Relaxed surfaces of SiCr4S8 (F-43m)

Miller indices refer to the conventional cell with roughly a = 9.9 Å. A slab's termination, or an adsorbate's site, needn't be the most stable one. Unless it was free, the lattice is the bulk crystal's, which may come from another functional.

A (100) slab (16 Cr, 32 S and 4 Si atoms), relaxed in r2SCAN:
52
Lattice="6.9801 0 0 0 6.9801 0 0 0 31.5531" pbc="T T F"
S 3.49 1.775 7.145
S 3.49 5.205 7.145
S 0 1.904 7.238
S 0 5.076 7.238
Cr 1.707 3.49 7.397
Cr 5.273 3.49 7.397
Si 3.49 0 8.357
Cr 0 1.832 9.604
Cr 0 5.149 9.604
S 1.7 0 9.652
S 5.28 0 9.652
S 1.629 3.49 9.655
S 5.351 3.49 9.655
Cr 1.845 0 12.134
Cr 5.135 0 12.134
S 0 1.702 12.074
S 0 5.278 12.074
S 3.49 1.635 12.157
S 3.49 5.345 12.157
Si 0 3.49 13.321
S 1.856 0 14.466
S 5.124 0 14.466
Cr 3.49 1.646 14.479
Cr 3.49 5.334 14.479
S 1.78 3.49 14.565
S 5.2 3.49 14.565
S 3.49 1.78 16.988
S 3.49 5.2 16.988
S 0 1.856 17.087
Cr 1.646 3.49 17.074
Cr 5.334 3.49 17.074
S 0 5.124 17.087
Si 3.49 0 18.231
Cr 0 1.845 19.419
S 1.635 3.49 19.396
S 5.345 3.49 19.396
Cr 0 5.135 19.419
S 1.702 0 19.48
S 5.278 0 19.48
Cr 1.831 0 21.949
Cr 5.149 0 21.949
S 3.49 1.63 21.897
S 0 1.701 21.903
S 0 5.28 21.903
S 3.49 5.35 21.897
Si 0 3.49 23.199
Cr 3.49 1.708 24.153
Cr 3.49 5.272 24.153
S 1.905 0 24.315
S 5.075 0 24.315
S 1.776 3.49 24.412
S 5.205 3.49 24.412

A (310) slab (32 Cr, 64 S and 8 Si atoms), relaxed in r2SCAN:
104
Lattice="9.848 0 0 0 15.6081 0 0 0 28.3912" pbc="T T F"
S 3.67 13.431 7.198
S 8.349 13.474 7.278
Cr 5.987 13.583 7.515
S 1.163 0.115 7.966
S 6.251 0.125 8.129
Cr 8.589 0.041 8.244
S 8.636 2.409 8.743
Si 2.421 14.122 8.73
S 3.574 2.431 8.891
Cr 1.243 2.304 9.009
S 1.173 12.502 9.44
S 6.141 4.685 9.51
S 6.262 12.65 9.548
Cr 8.602 12.804 9.526
S 1.35 4.57 9.604
Cr 3.68 4.592 9.771
Si 7.389 3.153 10.329
S 3.728 6.999 10.267
Cr 6.198 14.887 10.34
S 8.521 7.025 10.397
S 3.712 14.907 10.389
S 8.534 14.898 10.369
Cr 6.182 6.912 10.523
S 1.239 9.317 10.965
Cr 3.636 1.641 11.121
S 6.307 9.187 11.056
S 1.31 1.638 11.169
S 6.125 1.564 11.19
Cr 8.639 9.181 11.225
S 8.646 11.667 11.733
Si 2.469 7.793 11.808
Cr 1.316 11.713 11.802
S 3.617 3.834 11.898
Cr 1.291 3.851 11.854
S 3.642 11.752 11.872
S 8.649 3.913 11.957
S 1.317 13.915 12.612
Cr 3.635 13.949 12.635
S 1.216 6.19 12.688
S 6.252 6.287 12.692
Cr 8.579 6.281 12.651
S 6.142 14.1 12.662
Cr 6.238 8.512 13.331
S 3.731 0.765 13.445
S 8.563 8.495 13.374
S 3.746 8.598 13.423
Si 7.411 12.473 13.36
Cr 6.221 0.863 13.591
S 8.538 0.861 13.565
S 1.318 10.999 14.039
S 6.149 10.882 14.148
Cr 3.636 10.991 14.071
S 1.225 3.163 14.246
Cr 8.56 3.054 14.323
S 6.242 3.046 14.355
Cr 1.297 13.183 14.802
S 3.614 13.184 14.828
S 8.654 13.28 14.948
Si 2.487 1.572 15.033
S 8.669 5.447 14.97
S 3.638 5.551 15.02
Cr 1.314 5.534 15.063
S 1.327 7.759 15.702
Cr 3.655 7.765 15.743
S 6.14 7.856 15.705
S 1.218 15.554 15.732
S 6.241 0.131 15.782
Cr 8.559 0.096 15.759
S 3.725 10.132 16.436
S 8.566 2.293 16.521
Cr 6.215 10.195 16.539
S 8.541 10.211 16.496
Cr 6.24 2.333 16.592
Si 7.392 6.253 16.586
S 3.722 2.379 16.66
Cr 3.714 4.864 17.169
S 6.234 12.407 17.224
S 1.2 12.482 17.203
S 1.382 4.859 17.337
Cr 8.56 12.405 17.273
S 6.163 4.728 17.429
Cr 1.257 7.133 17.87
S 3.597 7.02 17.996
S 8.636 14.746 18.004
S 3.61 14.756 18.024
S 8.652 7.047 18.126
Si 2.465 10.892 18.064
Cr 1.273 14.766 18.054
Cr 8.604 9.454 18.622
S 1.338 1.396 18.845
S 6.274 9.476 18.79
Cr 3.678 1.242 18.867
S 1.217 9.36 18.883
S 6.097 1.544 18.953
Cr 6.167 11.741 19.384
S 8.498 11.614 19.502
S 3.712 11.637 19.65
Si 7.345 15.532 19.664
Cr 3.665 14.004 20.149
S 1.327 13.921 20.264
S 6.087 13.931 20.427
Cr 1.063 0.463 20.878
S 3.425 0.572 21.115
S 8.594 0.614 21.196

A (210) slab (24 Cr, 48 S and 6 Si atoms), relaxed in r2SCAN:
78
Lattice="9.8714 0 0 4.9357 11.0156 0 0 0 28.6835" pbc="T T F"
S 6.192 9.441 7.229
S 11.379 9.491 7.293
Cr 13.742 9.568 7.552
S 3.764 0.591 8.288
Cr 6.191 0.498 8.549
S 8.533 0.599 8.452
Si 7.439 9.92 8.841
S 8.704 8.235 9.338
S 6.132 2.764 9.367
S 13.461 8.371 9.44
Cr 11.127 8.532 9.43
S 1.343 2.732 9.502
Cr 3.682 2.61 9.609
S 8.63 4.915 10.395
S 3.547 4.782 10.482
Cr 13.513 10.484 10.531
Cr 11.084 4.742 10.63
S 6.137 10.472 10.584
S 11.181 10.488 10.557
Si 7.394 3.303 11.033
S 11.065 7.121 11.479
Cr 1.286 1.669 11.62
Cr 8.542 7.139 11.572
S 6.22 7.166 11.644
S 8.664 1.611 11.675
S 3.609 1.678 11.667
Cr 3.615 3.785 12.628
S 6.117 3.832 12.736
S 11.163 3.761 12.663
Cr 6.232 9.24 12.698
S 8.545 9.213 12.668
S 13.588 9.37 12.717
Si 12.311 7.674 13.198
Cr 6.231 6.1 13.713
S 8.547 6.124 13.686
S 1.183 0.511 13.805
S 3.707 5.999 13.783
S 6.243 0.584 13.921
Cr 8.558 0.573 13.942
Cr 8.558 8.189 14.741
S 6.243 8.177 14.763
S 3.707 2.763 14.9
S 11.055 8.251 14.878
S 8.547 2.638 14.997
Cr 6.231 2.662 14.97
Si 2.439 1.088 15.485
S 6.117 4.93 15.947
S 11.164 5.001 16.02
S 8.653 10.407 15.966
Cr 11.168 10.538 15.985
S 13.481 10.565 16.015
Cr 3.615 4.977 16.055
S 6.22 1.596 17.039
S 3.61 7.084 17.016
S 8.665 7.151 17.008
Cr 8.542 1.623 17.112
Cr 11.158 7.093 17.063
S 1.195 1.64 17.205
Si 7.395 5.458 17.651
Cr 11.085 4.02 18.053
S 6.245 9.289 18.126
S 11.072 9.305 18.1
S 3.547 3.98 18.2
Cr 8.577 9.293 18.152
S 8.631 3.847 18.288
Cr 3.683 6.152 19.075
S 3.59 0.39 19.243
S 11.215 6.03 19.182
Cr 1.256 0.229 19.254
S 8.704 0.526 19.345
S 6.133 5.998 19.316
Si 12.375 9.857 19.844
Cr 6.192 8.263 20.135
S 8.533 8.163 20.231
S 3.764 8.171 20.396
Cr 8.806 10.209 21.131
S 6.443 10.286 21.39
S 11.127 10.336 21.454

A (311) slab (32 Cr, 64 S and 8 Si atoms), relaxed in r2SCAN with the first 36 atoms held:
104
Lattice="12.0708 0 0 -3.9981 13.3583 0 0 0 26.8344" pbc="T T F"
Cr -0.102 3.607 11.525
Cr -2.101 10.286 11.525
S 2.018 2.465 12.225
S 8.175 2.47 12.222
S 1.03 5.742 12.221
S 0.019 9.144 12.225
S 6.175 9.149 12.222
S -0.969 12.421 12.221
S 7.065 5.779 12.282
S 5.066 12.458 12.282
Cr 10.064 1.315 12.93
Cr 9.108 4.475 12.925
Cr 8.065 7.994 12.93
Cr 7.109 11.154 12.925
Cr 3.073 4.577 13.091
Cr 1.074 11.256 13.091
Si 2.009 0.61 13.362
Si 0.01 7.289 13.362
S 11.005 3.322 13.617
S 9.006 10.001 13.617
S 10.03 6.667 13.743
S 8.031 13.346 13.743
S 4.969 3.438 13.805
S 4.03 6.568 13.804
S 2.97 10.117 13.805
S 2.031 13.247 13.804
Cr 5.934 5.431 14.501
Cr 3.935 12.11 14.501
S 9.064 0.886 15.197
S 2.139 4.294 15.197
S 8.054 4.289 15.2
S 7.065 7.566 15.197
S 0.14 10.973 15.197
S 6.054 10.968 15.2
S 3.029 0.924 15.258
S 1.03 7.603 15.258
Cr 3.278 0.978 7.373
Cr 1.279 7.657 7.373
S 4.127 2.961 7.85
S 3.084 6.482 7.857
S 2.128 9.64 7.85
S 1.085 13.161 7.857
Cr 5.996 1.805 8.792
Cr 3.997 8.484 8.792
S 2.121 0.634 9.219
S 8.073 0.615 9.213
S 7.074 3.948 9.21
S 0.122 7.313 9.219
S 6.074 7.294 9.213
S 5.074 10.627 9.21
S 1.123 3.987 9.461
S -0.876 10.666 9.461
Cr 3.051 2.691 10.015
Cr 2.037 6.113 10.026
Cr 1.051 9.37 10.015
Cr 0.038 12.792 10.026
Cr 9.002 2.713 10.162
Cr 7.003 9.393 10.162
Si 6.068 5.469 10.369
Si 4.069 12.148 10.369
S 4.955 1.491 10.756
S 10.97 1.628 10.784
S 10.045 4.707 10.78
S 3.999 4.836 10.777
S 2.956 8.17 10.756
S 8.971 8.307 10.784
S 8.046 11.386 10.78
S 2 11.515 10.777
Cr 4.062 3.123 15.92
Cr 3.094 6.334 15.924
Cr 2.063 9.803 15.92
Cr 1.095 13.013 15.924
Cr 9.082 6.393 16.002
Cr 7.083 13.072 16.002
Si 8.005 2.421 16.357
Si 6.006 9.1 16.357
S 4.974 5.147 16.603
S 2.975 11.826 16.603
S 0.002 1.708 16.689
S -1.063 5.262 16.687
S -1.997 8.387 16.689
S -3.062 11.941 16.687
S 6.012 1.82 16.777
S 4.013 8.499 16.777
Cr 1.898 0.568 17.444
Cr -0.101 7.248 17.444
S 2.994 2.686 18.163
S 9.01 2.724 18.232
S 1.979 6.086 18.179
S 8.128 6.1 18.152
S 0.995 9.365 18.163
S 7.011 9.403 18.232
S -0.02 12.765 18.179
S 6.128 12.78 18.152
Si 1.489 4.088 18.376
Si -0.51 10.767 18.376
Cr 11.065 1.473 18.704
Cr 10.037 4.901 18.702
Cr 9.066 8.152 18.704
Cr 8.038 11.58 18.702
S 0.803 0.243 19.54
S -1.196 6.922 19.54
S -0.123 3.605 19.601
S -2.122 10.284 19.601

A (211) slab (24 Cr, 48 S and 6 Si atoms), relaxed in r2SCAN with the first 32 atoms held:
78
Lattice="6.9801 0 0 0 17.0843 0 0 0 28.2563" pbc="T T F"
S 1.781 9.227 12.047
S 5.199 9.227 12.047
Cr 1.842 13.474 12.013
Cr 5.138 13.474 12.013
S 1.635 0.74 12.125
S 5.345 0.74 12.125
S 3.49 12.13 12.943
S 0 3.407 13.071
S 3.49 3.523 13.106
Si 0 9.948 13.069
S 0 12.124 13.064
Cr 0 16.469 13.063
Cr 3.49 7.768 13.175
Cr 1.648 2.08 14.025
Cr 5.333 2.08 14.025
S 1.855 6.43 14.137
S 5.125 6.43 14.137
S 1.709 14.917 14.059
S 5.271 14.917 14.059
S 0 0.736 14.955
S 3.49 0.73 15.076
Cr 3.49 5.075 15.075
S 3.49 9.098 15.082
S 0 9.214 15.117
Si 3.49 15.638 15.081
Cr 0 13.458 15.187
Cr 1.842 7.77 16.037
Cr 5.138 7.77 16.037
S 1.781 3.523 16.071
S 5.199 3.523 16.071
S 1.635 12.12 16.149
S 5.345 12.12 16.149
Cr 0 7.595 7.416
S 1.658 6.322 8.125
S 5.322 6.322 8.125
S 0 9.105 9.021
S 3.49 9.118 9.233
Cr 0 5.06 9.293
Cr 3.49 13.385 9.339
S 1.723 3.492 10.007
S 5.257 3.492 10.007
S 1.827 12.111 10.047
S 5.154 12.111 10.047
Cr 1.703 7.779 10.075
Cr 5.277 7.779 10.075
Si 3.49 4.202 11.043
Cr 3.49 10.715 11.04
S 3.49 14.847 10.995
S 3.49 6.411 11.065
S 0 6.46 11.052
Cr 0 2.146 11.226
S 0 14.833 11.27
S 3.49 6.429 16.968
Cr 3.49 2.068 17.128
Si 0 4.293 17.11
S 0 6.422 17.12
Cr 0 10.741 17.103
S 3.49 14.87 17.106
S 0 14.942 17.343
S 1.882 0.651 18.009
S 5.098 0.651 18.009
S 1.715 9.212 18.064
S 5.265 9.212 18.064
Si 3.49 10.268 18.053
Cr 1.684 13.438 18.108
Cr 5.297 13.438 18.108
S 0 12.089 19.004
Cr 3.49 16.359 19.044
S 3.49 3.4 19.085
S 0 3.528 19.107
S 3.49 12.092 19.056
Si 0 15.829 19.542
Cr 1.789 1.985 19.826
Cr 5.191 1.985 19.826
S 1.801 14.852 20.08
S 5.179 14.852 20.08
S 0 0.591 20.668
S 3.49 0.773 20.894

A (111) slab (16 Cr, 32 S and 4 Si atoms), relaxed in r2SCAN with the first 20 atoms held:
52
Lattice="6.9801 0 0 0 12.0708 0 0 0 24.8427" pbc="T T F"
S 3.49 2.006 11.162
S 0 8.041 11.162
S 0 2.04 11.278
S 1.709 5.006 11.285
S 5.271 5.006 11.285
S 3.49 8.076 11.278
S 1.781 11.041 11.285
S 5.199 11.041 11.285
Si 3.49 6.026 12.008
Si 0 12.061 12.008
Cr 0 4.006 12.835
Cr 3.49 10.042 12.835
S 1.635 3.065 14.187
S 5.345 3.065 14.187
S 0 5.895 14.19
S 3.49 6.016 14.184
S 1.855 9.101 14.187
S 5.125 9.101 14.187
S 3.49 11.931 14.19
S 0 12.052 14.184
Cr 3.49 2.017 7.374
Cr 0 8.052 7.374
S 1.821 1.05 8.444
S 5.16 1.05 8.444
S 1.67 7.085 8.444
S 5.311 7.085 8.444
S 3.49 3.941 8.452
S 0 9.976 8.452
S 0 4.011 8.651
S 3.49 10.047 8.651
Cr 3.49 0.055 9.843
Cr 0 6.091 9.843
Cr 1.797 2.989 9.854
Cr 5.183 2.989 9.854
Cr 1.693 9.024 9.854
Cr 5.287 9.024 9.854
Cr 0 2.083 15.545
Cr 1.659 4.97 15.545
Cr 5.321 4.97 15.545
Cr 3.49 8.119 15.545
Cr 1.831 11.005 15.545
Cr 5.15 11.005 15.545
Si 3.49 2 16.592
Si 0 8.035 16.592
S 0 4.006 16.869
S 3.49 4.045 16.941
S 3.49 10.041 16.869
S 0 10.081 16.941
S 1.724 0.979 16.96
S 5.256 0.979 16.96
S 1.766 7.015 16.96
S 5.214 7.015 16.96
